Relaxed structures: Pnma PtSi(100) on Fd-3m Ge(111)

2 cells of PtSi(100) on 3 of Ge(111), with [01-1] along [1-21]; the film is strained by +1.2% and −3.9% in the plane and +2.0% along its normal. The learned potential PET-MAD placed the film on the substrate, for up to three pairs of terminations. DFT then relaxed up to 6 Å on each side of the interface, with the rest of the substrate held and the rest of the film rigid, and the same atoms of each slab alone.

The strained slab of Pnma PtSi(100) alone (20 Pt and 20 Si atoms), relaxed in r2SCAN+rVV10:
40
Lattice="0 6.9296 0 -6.0012 -3.4648 0 0 0 26.88" pbc="T T F"
Si -0.354 1.549 6.841
Si -3.356 3.28 6.846
Pt -2.541 1.223 7.717
Pt -5.545 2.957 7.717
Pt -5.267 -0.03 7.889
Pt -2.268 5.164 7.894
Si -4.425 -2.033 8.733
Si -1.421 3.162 8.733
Si -1.37 -0.214 9.523
Si -4.37 1.519 9.523
Pt -2.171 1.863 10.638
Pt -5.171 3.595 10.638
Pt -5.514 -0.462 10.732
Pt -2.513 4.735 10.733
Si -3.317 -0.122 11.602
Si -0.316 5.075 11.602
Si -0.345 1.556 12.469
Si -3.346 3.288 12.469
Pt -5.199 0.079 13.524
Pt -2.538 1.231 13.451
Pt -5.538 2.964 13.451
Pt -2.198 5.276 13.524
Si -4.391 -1.979 14.505
Si -1.391 3.218 14.505
Si -1.416 -0.284 15.373
Si -4.417 1.448 15.373
Pt -2.218 1.793 16.265
Pt -5.219 3.525 16.265
Pt -5.559 -0.524 16.356
Pt -2.558 4.673 16.356
Si -3.36 -0.182 17.441
Si -0.359 5.015 17.441
Si -0.338 1.589 18.247
Si -3.339 3.322 18.247
Pt -2.495 1.32 19.128
Pt -5.496 3.052 19.128
Pt -5.217 0.068 19.251
Pt -2.217 5.266 19.251
Si -4.398 -1.978 20.121
Si -1.397 3.219 20.121
